Relaxed crystal structures

K2Tl2Bi (C2/c), relaxed in r2SCAN+rVV10:
{"group": "C2/c", "cell": {"a": 12.134, "b": 7.608, "c": 8.403, "beta": 109.99}, "sites": [["K", "8f", 0.1779, 0.0787, 0.1488], ["Tl", "8f", 0.0928, 0.3581, 0.4402], ["Bi", "4e", 0, 0.7251, 0.25]]}

K2CaTe2 (Ibam), relaxed in r2SCAN+rVV10:
{"group": "Ibam", "cell": {"a": 8.288, "b": 13.715, "c": 7.399}, "sites": [["K", "8j", 0.1413, 0.3563, 0], ["Ca", "4a", 0, 0, 0.25], ["Te", "8j", 0.2253, 0.1102, 0]]}

K2BaTe2 (P-3m1), relaxed in r2SCAN+rVV10:
{"group": "P-3m1", "cell": {"a": 5.352, "c": 8.66}, "sites": [["Ba", "1a", 0, 0, 0], ["K", "2d", "1/3", "2/3", 0.6294], ["Te", "2d", "1/3", "2/3", 0.2129]]}

K2SrTe2 (P-3m1), relaxed in r2SCAN+rVV10:
{"group": "P-3m1", "cell": {"a": 5.206, "c": 8.538}, "sites": [["Sr", "1a", 0, 0, 0], ["K", "2d", "1/3", "2/3", 0.6298], ["Te", "2d", "1/3", "2/3", 0.202]]}

K2BaTe2 (Cmc21), relaxed in r2SCAN+rVV10:
{"group": "Cmc2_1", "cell": {"a": 5.249, "b": 20.792, "c": 7.197}, "sites": [["Ba", "4a", 0, 0.3066, 0.52], ["K", "4a", 0, 0.0966, 0.4989], ["K", "4a", 0, 0.4896, 0.2432], ["Te", "4a", 0, 0.0745, 0.0101], ["Te", "4a", 0, 0.3075, 0.0208]]}

K2BaTe2 (P4/nmm), relaxed in r2SCAN+rVV10:
{"group": "P4/nmm", "origin": 2, "cell": {"a": 5.035, "c": 16.096}, "sites": [["K", "2a", 0.75, 0.25, 0], ["K", "2c", 0.25, 0.25, 0.8044], ["Ba", "2c", 0.25, 0.25, 0.3865], ["Te", "2c", 0.25, 0.25, 0.1449], ["Te", "2c", 0.25, 0.25, 0.6005]]}
